Relaxed point defects in GaCuO2 (P63/mmc)

Each is one defect in a periodic cell, named by the atoms that it adds and removes. Nearby atoms may have rearranged, and its site needn't be the most stable one. Unless it was free, the lattice is the bulk crystal's, which may come from another functional.

One O vacancy (Cu24Ga24O47), relaxed in r2SCAN:
95
Lattice="-8.8979 -5.1372 0 8.8979 -5.1372 0 0 0 11.4323" pbc="T T T"
Ga -5.929 -5.139 0
Ga 0 -5.134 0
Ga 5.929 -5.139 0
Ga 0 -10.248 0.082
Ga -1.46 -7.719 0.082
Ga 1.46 -7.719 0.082
O -7.398 -6.002 1.02
O -4.446 -5.995 1.009
O -1.482 -5.974 1.02
O 1.482 -5.974 1.02
O 4.446 -5.995 1.009
O 7.398 -6.002 1.02
O -5.916 -3.435 1.02
O -2.966 -3.425 1.004
O 0 -3.422 1.009
O 2.966 -3.425 1.004
O 5.916 -3.435 1.02
Cu 0 -8.562 2.458
Cu -7.401 -5.985 2.864
Cu -4.448 -5.994 2.861
Cu -1.469 -5.986 2.864
Cu 1.469 -5.986 2.864
Cu 4.448 -5.994 2.861
Cu 7.401 -5.985 2.864
Cu -5.932 -3.441 2.864
Cu -2.966 -3.425 2.86
Cu 0 -3.424 2.861
Cu 2.966 -3.425 2.86
Cu 5.932 -3.441 2.864
O 0 -8.562 4.598
O -7.409 -5.994 4.707
O -4.448 -5.994 4.712
O -1.48 -5.988 4.707
O 1.48 -5.988 4.707
O 4.448 -5.994 4.712
O 7.409 -5.994 4.707
O -5.929 -3.43 4.707
O -2.966 -3.425 4.713
O 0 -3.424 4.712
O 2.966 -3.425 4.713
O 5.929 -3.43 4.707
Ga 0 -10.25 5.672
Ga -4.444 -7.705 5.723
Ga -1.462 -7.718 5.672
Ga 1.462 -7.718 5.672
Ga 4.444 -7.705 5.723
Ga -5.935 -5.135 5.727
Ga -2.965 -5.142 5.723
Ga 0 -5.141 5.727
Ga 2.965 -5.142 5.723
Ga 5.935 -5.135 5.727
Ga -1.48 -2.565 5.723
Ga 1.48 -2.565 5.723
O -1.471 -9.411 6.719
O 1.471 -9.411 6.719
O -2.954 -6.856 6.724
O 0 -6.864 6.719
O 2.954 -6.856 6.724
O -5.932 -6.848 6.728
O 5.932 -6.848 6.728
O -4.45 -4.282 6.728
O -1.482 -4.282 6.728
O 1.482 -4.282 6.728
O 4.45 -4.282 6.728
O 0 -1.699 6.724
Cu -1.441 -9.394 8.588
Cu 1.441 -9.394 8.588
Cu -2.933 -6.869 8.582
Cu 0 -6.898 8.588
Cu 2.933 -6.869 8.582
Cu -5.933 -6.843 8.575
Cu 5.933 -6.843 8.575
Cu -4.455 -4.283 8.575
Cu -1.478 -4.285 8.575
Cu 1.478 -4.285 8.575
Cu 4.455 -4.283 8.575
Cu 0 -1.675 8.582
O -2.942 -6.863 10.441
O 2.942 -6.863 10.441
O -5.931 -6.846 10.423
O 5.931 -6.846 10.423
O -4.452 -4.283 10.423
O -1.479 -4.282 10.423
O 1.479 -4.282 10.423
O 4.452 -4.283 10.423
O 0 -1.685 10.441
O -1.458 -9.404 10.463
O 1.458 -9.404 10.463
O 0 -6.879 10.463
Ga -4.447 -7.704 11.427
Ga 4.447 -7.704 11.427
Ga -2.967 -5.14 11.427
Ga 2.967 -5.14 11.427
Ga -1.48 -2.568 11.427
Ga 1.48 -2.568 11.427
